Relaxed point defects in SiS2 (Ibam)

Each is one defect in a periodic cell, named by the atoms that it adds and removes. Nearby atoms may have rearranged, and its site needn't be the most stable one. Unless it was free, the lattice is the bulk crystal's, which may come from another functional.

One interstitial P atom (PS32Si16, charge -1), loosely relaxed in r2SCAN+rVV10:
49
Lattice="0 0 -11.0485 -11.0746 0 0 -5.5373 9.5435 -5.5243" pbc="T T T"
Si -5.557 9.473 -14.893
S -12.736 5.936 -14.248
S -10.063 8.626 -14.091
S -7.319 6.072 -13.568
S -15.335 8.407 -13.586
Si -13.832 4.758 -12.852
Si -8.44 4.901 -12.185
Si -5.466 9.391 -12.137
S -12.617 3.657 -11.494
S -3.944 5.829 -11.456
S -4.588 1.204 -11.293
S -12.006 8.457 -11.268
S -7.244 3.749 -10.852
S -9.573 6.003 -10.77
S -10.074 1.238 -10.71
S -6.348 8.08 -10.709
Si -2.751 4.714 -10.091
Si -5.786 0.126 -9.898
Si -8.391 4.849 -9.431
Si -16.5 9.455 -9.373
S -3.844 3.466 -8.746
S -12.756 5.874 -8.672
S -7.043 1.187 -8.559
S -10.189 8.139 -8.267
S -9.582 3.752 -8.04
S -7.195 5.94 -8.04
S -1.277 0.853 -7.925
S -15.229 8.542 -7.942
Si -2.793 4.646 -7.32
Si -5.658 0.293 -7.172
Si -11.25 9.528 -7.116
Si -8.443 4.904 -6.654
Si -16.577 9.525 -6.613
P -4.77 1.927 -6.084
S -4.005 5.76 -5.958
S -12.623 3.645 -5.902
S -12.527 8.54 -5.721
S -9.958 1.138 -5.272
S -9.627 6.08 -5.317
S -6.593 8.277 -5.268
S -7.322 3.795 -5.24
S -3.413 0.637 -5.04
Si -2.79 4.732 -4.553
Si -5.276 0.004 -4.329
Si -8.495 4.951 -3.907
S -3.921 3.602 -3.154
S -6.559 1.206 -3.096
S -1.218 0.926 -2.523
S -9.614 3.778 -2.519

One interstitial P atom (PS32Si16, charge +1), loosely relaxed in r2SCAN+rVV10:
49
Lattice="0 0 -11.0485 -11.0746 0 0 -5.5373 9.5435 -5.5243" pbc="T T T"
Si -16.077 9.198 -15.105
S -7.178 6.148 -13.998
S -10.155 8.452 -13.769
S -12.598 5.655 -13.621
S -15.242 7.999 -13.577
Si -8.403 4.981 -12.699
Si -16.431 9.392 -12.464
Si -2.744 4.55 -12.271
Si -11.2 9.519 -12.227
S -7.238 3.857 -11.308
S -9.629 6.035 -11.303
S -6.727 8.343 -11.235
S -4.645 1.276 -10.88
S -12.681 3.412 -10.874
S -3.936 5.671 -10.904
S -12.401 8.396 -10.88
P -8.838 0.937 -10.329
Si -8.407 4.978 -9.915
Si -5.573 9.387 -9.8
Si -2.767 4.569 -9.507
Si -5.767 0.22 -9.425
S -7.226 6.159 -8.592
S -0.697 1.002 -8.485
S -9.501 3.855 -8.476
S -15.414 8.237 -8.49
S -12.683 5.74 -8.156
S -3.906 3.447 -8.094
S -10.289 8.47 -7.968
S -6.834 1.277 -7.95
Si -8.324 5.043 -7.153
Si -16.526 9.43 -7.139
Si -2.707 4.588 -6.746
S -7.11 3.955 -5.78
S -9.458 6.209 -5.766
S -9.875 1.047 -5.522
S -6.215 8.288 -5.544
S -12.593 3.445 -5.394
S -4.41 1.004 -5.328
S -3.82 5.732 -5.337
S -12.77 8.832 -5.325
Si -8.292 5.064 -4.403
Si -5.736 0.024 -3.986
Si -2.674 4.555 -3.985
S -9.501 3.897 -3.115
S -1.323 0.822 -2.884
S -6.89 1.355 -2.756
S -3.9 3.447 -2.634
Si -5.855 0.286 -1.27
S -9.79 1.561 -0.972

One interstitial P atom (PS32Si16, charge +3), loosely relaxed in r2SCAN+rVV10:
49
Lattice="0 0 -11.0485 -11.0746 0 0 -5.5373 9.5435 -5.5243" pbc="T T T"
Si -5.387 9.277 -15.169
S -7.136 6.084 -13.884
S -15.303 8.197 -13.768
S -9.872 8.474 -13.749
S -12.52 5.653 -13.611
Si -8.235 4.74 -12.618
Si -5.501 9.299 -12.439
Si -2.818 4.71 -12.263
S -9.606 5.702 -11.277
S -7.051 3.652 -11.191
S -9.858 0.883 -11.09
S -4.326 1.097 -11.074
S -6.807 8.221 -11.119
S -12.242 8.428 -11.076
S -3.918 6.074 -11.016
S -12.931 3.566 -10.729
Si -8.392 4.651 -9.913
Si -5.646 9.277 -9.707
Si -5.482 0.03 -9.639
Si -13.916 5.016 -9.556
S -7.407 6.133 -8.52
S -9.475 3.595 -8.4
S -1.071 0.876 -8.347
S -6.647 1.222 -8.3
S -15.54 8.048 -8.283
S -9.945 8.412 -8.308
S -12.548 5.919 -8.185
S -4.235 4.169 -8.002
Si -8.514 4.929 -7.101
P -5.551 5.927 -6.951
Si -5.536 0.073 -6.883
Si -5.527 9.347 -6.91
Si -11.088 9.509 -6.88
Si -13.667 4.914 -6.718
S -6.877 4.149 -5.855
S -9.617 5.931 -5.622
S -9.91 0.841 -5.465
S -4.457 1.238 -5.454
S -6.615 8.095 -5.534
S -12.699 3.556 -5.447
S -12.196 8.39 -5.445
S -3.687 6.095 -5.288
Si -8.228 5.013 -4.278
Si -5.603 0.017 -4.128
Si -2.686 4.622 -3.923
S -9.202 3.577 -3.081
S -1.166 0.899 -2.748
S -6.799 1.056 -2.7
S -4.011 3.618 -2.628

One interstitial P atom (PS32Si16, atomic moments summing to 0.6 μB), loosely relaxed in r2SCAN+rVV10:
49
Lattice="0 0 -11.0485 -11.0746 0 0 -5.5373 9.5435 -5.5243" pbc="T T T"
Si -11.022 9.357 -15.171
S -7.076 5.924 -13.91
S -15.535 8.663 -13.911
S -12.816 5.944 -13.762
S -9.781 8.266 -13.827
Si -8.194 4.797 -12.491
Si -2.918 4.826 -12.383
Si -10.955 9.349 -12.412
S -4.479 1.056 -11.055
P -10.287 1.626 -11.069
S -6.933 3.777 -11.111
S -9.403 5.864 -11.096
S -12.111 8.186 -11.052
S -6.657 8.355 -11.07
S -8.38 1.043 -11.048
S -12.851 3.667 -11.005
S -4.026 5.991 -10.987
Si -8.187 4.789 -9.715
Si -10.966 9.327 -9.666
Si -0.245 0.268 -9.601
Si -2.907 4.815 -9.61
S -9.336 3.594 -8.372
S -7.063 5.91 -8.298
S -9.807 8.227 -8.254
S -6.648 0.897 -8.231
S -4.07 3.679 -8.234
S -12.793 5.922 -8.233
S -15.56 8.629 -8.198
S -1.408 1.229 -8.1
Si -8.205 4.71 -6.953
Si -0.079 0.088 -6.892
Si -2.91 4.817 -6.851
Si -11.037 9.334 -6.909
S -7.047 3.566 -5.573
S -9.412 5.799 -5.582
S -4.278 0.953 -5.5
S -9.988 1.214 -5.513
S -12.824 3.694 -5.465
S -4.069 5.974 -5.483
S -12.063 8.09 -5.5
S -6.903 8.688 -5.513
Si -0.098 0.067 -4.166
Si -8.212 4.714 -4.202
Si -2.922 4.828 -4.096
S -1.445 1.186 -2.952
S -6.668 0.865 -2.801
S -9.345 3.599 -2.783
S -4.085 3.695 -2.711
Si -0.259 0.243 -1.456

One interstitial P atom (PS32Si16, charge +2, atomic moments summing to 0.5 μB), loosely relaxed in r2SCAN+rVV10:
49
Lattice="0 0 -11.0485 -11.0746 0 0 -5.5373 9.5435 -5.5243" pbc="T T T"
Si -5.429 9.32 -15.215
S -12.493 5.842 -13.86
S -7.32 5.905 -13.881
S -15.296 8.251 -13.811
S -9.872 8.62 -13.695
Si -13.625 4.754 -12.393
Si -8.41 4.77 -12.445
Si -5.471 9.299 -12.448
S -9.839 0.95 -11.059
S -4.18 1.211 -11.06
S -7.172 3.733 -11.056
S -9.601 5.899 -11.076
S -6.542 8.062 -11.059
S -12.317 8.802 -11.061
S -12.508 3.571 -11.027
S -3.64 5.978 -11.047
Si -5.414 0.141 -9.701
Si -13.641 4.766 -9.682
Si -8.425 4.783 -9.686
Si -5.474 9.294 -9.663
S -6.701 1.328 -8.448
S -9.57 3.557 -8.36
S -3.905 3.714 -8.355
S -9.875 8.618 -8.427
S -1.115 0.862 -8.317
S -15.302 8.244 -8.3
S -12.511 5.856 -8.215
S -7.347 5.929 -8.25
Si -5.641 0.238 -7.02
Si -13.877 4.845 -6.982
Si -8.508 4.723 -6.932
Si -5.433 9.317 -6.895
S -7.312 3.624 -5.553
S -10.022 1.034 -5.529
P -2.523 1.496 -5.508
S -4.663 1.69 -5.532
S -12.776 3.51 -5.53
S -9.734 5.778 -5.531
S -3.844 5.943 -5.502
S -6.586 8.162 -5.53
S -12.076 8.501 -5.534
Si -8.493 4.712 -4.152
Si -5.644 0.239 -4.051
Si -13.855 4.832 -4.047
S -1.119 0.859 -2.744
S -9.551 3.541 -2.724
S -3.873 3.69 -2.677
S -6.705 1.325 -2.619
Si -5.415 0.14 -1.37

One interstitial P atom (PS32Si16, charge -3), relaxed in r2SCAN+rVV10:
49
Lattice="0 0 -11.0485 -11.0746 0 0 -5.5373 9.5435 -5.5243" pbc="T T T"
Si -5.58 9.542 -15.759
Si -11.064 9.343 -14.923
S -15.537 8.33 -14.419
S -7.178 5.84 -13.678
S -12.987 6.071 -13.47
S -9.889 8.266 -13.516
Si -5.573 9.468 -13
Si -2.856 4.683 -12.277
Si -8.491 4.88 -12.326
Si -11.092 9.403 -12.162
S -9.868 1.169 -11.508
S -6.646 8.386 -11.507
S -12.633 3.457 -11.073
S -7.272 3.647 -11.091
S -4.401 0.995 -10.759
S -9.554 5.939 -10.819
S -12.273 8.331 -10.758
S -3.979 5.637 -10.721
Si -2.639 4.477 -9.563
Si -8.124 4.905 -9.569
Si -11.098 9.485 -9.403
S -15.288 8.683 -8.856
S -1.243 1.045 -8.821
S -6.923 6.254 -8.564
S -12.409 5.54 -8.285
S -3.762 3.351 -8.157
S -6.731 0.92 -8.054
S -9.879 8.355 -8.065
S -8.767 3.67 -8.02
Si -2.865 4.856 -6.9
Si -7.359 4.863 -6.723
S -4.173 6.461 -6.607
Si -11.061 9.397 -6.64
S -9.933 1.154 -6.204
S -6.749 8.583 -6.194
S -8.957 6.004 -5.6
P -5.42 5.059 -5.504
S -4.414 1.05 -5.289
S -12.169 8.182 -5.278
S -12.996 4.092 -5.21
S -7.531 3.091 -4.979
Si -11.018 0.112 -4.716
Si -8.368 4.719 -4.043
Si -3.496 5.084 -3.933
S -1.105 1.267 -3.349
S -9.876 4.052 -2.646
S -4.042 3.481 -2.465
S -6.716 1.009 -2.443
Si -11.009 0.157 -1.953
